Relaxed structures from a DFT study of the gas-phase reaction NH3 + cyclo[OSiH2OSiH2OSiH2OSiH2] → NH2SiH2OSiH2OSiH2OSiH2OH; second reactant: a molecular model of a siloxane ring of four Si, surface modeled: silica

They can include metastable forms and fragments. Learned potentials proposed many of the starting structures.

A free molecule (11 H, 1 N, 4 O and 4 Si atoms, singlet), relaxed in ωB97X-D3(BJ):
20
pbc="F F F"
N 0.89 1.244 -1.716
H 1.659 0.659 -1.431
H 1.168 2.174 -1.979
Si -0.706 0.67 -1.843
H -1.443 1.576 -2.754
H -0.728 -0.737 -2.302
O -1.506 0.647 -0.387
Si -1.213 1.53 0.969
H -0.972 2.944 0.593
H -2.392 1.396 1.849
O 0.093 0.961 1.762
Si 1.422 0.04 1.557
H 1.725 -0.608 2.854
H 2.551 0.882 1.099
O 1.176 -1.101 0.408
Si 0.233 -2.45 0.294
H 0.654 -3.45 1.301
H 0.425 -2.953 -1.086
O -1.33 -2.099 0.627
H -1.704 -1.324 0.184
